Relaxed surfaces of Ta2N (P-31m)

Miller indices refer to the conventional cell with roughly a = 5.3 Å, c = 4.9 Å. A slab's termination, or an adsorbate's site, needn't be the most stable one. Unless it was free, the lattice is the bulk crystal's, which may come from another functional.

A (11-21) slab with N4 beyond the crystal's formula (N18Ta28), relaxed in r2SCAN:
46
Lattice="7.2314 0 0 1.4218 7.0902 0 0 0 28.8877" pbc="T T F"
N 5.602 0.329 8.695
N 3.303 2.859 8.894
N 6.899 3.736 9.67
Ta 6.639 1.598 9.763
Ta 4.804 3.989 9.791
Ta 3.89 1.137 9.872
Ta 7.134 5.888 9.944
N 5.012 6.038 9.855
Ta 1.763 3.376 10
N 8.63 7.062 10.927
Ta 1.45 1.165 11.904
Ta 4.802 5.941 11.939
N 3.587 1.005 12.026
Ta 6.765 3.598 11.998
N 1.664 3.323 12.124
Ta 1.891 5.497 12.22
Ta 5.714 0.779 12.307
Ta 3.798 3.155 12.309
N 5.272 4.352 13.319
Ta 3.428 0.828 14.237
Ta 1.484 3.172 14.235
Ta 6.773 5.55 14.296
N 1.671 5.329 14.389
N 5.56 0.596 14.498
Ta 0.458 0.375 14.592
Ta 5.747 2.753 14.653
Ta 3.804 5.098 14.651
N 1.959 1.573 15.569
Ta 3.433 2.77 16.578
Ta 1.518 5.146 16.581
Ta 5.34 0.428 16.668
N 5.568 2.602 16.764
Ta 0.466 2.327 16.89
N 3.645 4.921 16.862
Ta 3.851 7.074 16.949
Ta 5.782 4.761 16.984
N 7.255 5.953 17.961
Ta 0.097 0.037 18.944
Ta 5.469 2.55 18.888
Ta 3.341 4.788 19.015
N 3.641 6.978 19.033
Ta 2.428 1.937 19.096
Ta 7.824 4.327 19.125
N 7.563 2.189 19.218
N 3.928 3.067 19.994
N 1.63 5.596 20.193

A (11-21) slab with Ta8 beyond the crystal's formula (N26Ta60), relaxed in r2SCAN:
86
Lattice="7.2314 0 0 -2.8436 14.1805 0 0 0 24.5978" pbc="T T F"
N 0.219 7.703 7.433
N 1.667 0.64 7.475
N 4.106 12.459 7.457
Ta 6.721 0.461 7.643
Ta 1.425 2.71 7.593
Ta 5.273 7.594 7.613
Ta -0.023 9.796 7.621
Ta 2.029 12.31 7.627
Ta 3.547 5.299 7.668
Ta 5.756 3.196 7.814
Ta 2.36 7.921 7.847
Ta 3.801 0.823 7.854
Ta 0.413 5.632 7.924
Ta 4.338 10.325 7.861
Ta -1.042 12.718 7.906
N 1.929 4.379 8.744
N 0.472 11.481 8.779
Ta 1.5 0.736 9.794
Ta 3.417 3.155 9.773
Ta 5.402 5.476 9.755
Ta 0.061 7.831 9.774
Ta 1.972 10.242 9.778
Ta 3.973 12.576 9.794
N 3.654 1.014 9.948
N 5.56 3.311 9.946
N 2.221 8.099 9.945
N 4.125 10.403 9.957
Ta 0.458 3.543 10.143
Ta 5.781 1.2 10.19
Ta 2.377 5.937 10.157
Ta 4.347 8.278 10.168
Ta -0.968 10.684 10.168
Ta 0.97 13.041 10.169
N -1.41 7.088 11.137
N -2.821 14.167 11.148
Ta 3.397 1.17 12.098
Ta 5.337 3.53 12.103
Ta 0.054 5.871 12.098
Ta 1.966 8.258 12.104
Ta 3.909 10.628 12.116
Ta -1.352 12.965 12.124
N 0.246 3.729 12.283
N 2.197 6.115 12.292
N -1.167 10.817 12.306
N 0.783 13.204 12.315
Ta 0.476 1.581 12.5
Ta 2.382 3.967 12.473
Ta 4.352 6.304 12.482
Ta -0.937 8.674 12.494
Ta 0.976 11.061 12.5
Ta 2.924 13.403 12.495
N 3.85 2.765 13.45
N 2.44 9.844 13.46
Ta 5.324 1.552 14.408
Ta 0.059 3.891 14.429
Ta 1.997 6.248 14.43
Ta 3.913 8.654 14.43
Ta -1.348 10.995 14.441
Ta 0.571 13.389 14.455
N 0.219 1.737 14.65
N 4.136 6.529 14.641
N -1.192 8.834 14.653
N 2.701 13.621 14.652
Ta 2.373 2.016 14.804
Ta 4.288 4.356 14.804
Ta -0.942 6.691 14.819
Ta 0.969 9.101 14.824
Ta 2.859 11.457 14.843
Ta -2.388 13.777 14.825
N 0.558 5.451 15.819
N -0.899 12.553 15.854
Ta 0.072 1.929 16.743
Ta 2.072 4.215 16.691
Ta 3.923 6.607 16.737
Ta 0.616 11.3 16.674
Ta -1.33 9.011 16.751
Ta 2.505 13.737 16.783
Ta 4.714 11.633 16.929
Ta 2.448 0.042 17.005
Ta 4.383 2.291 16.955
Ta 6.232 4.622 16.971
Ta 1.053 7.137 16.977
Ta 2.988 9.338 16.985
N 2.206 2.112 17.123
N 4.155 4.473 17.141
N 0.811 9.229 17.165
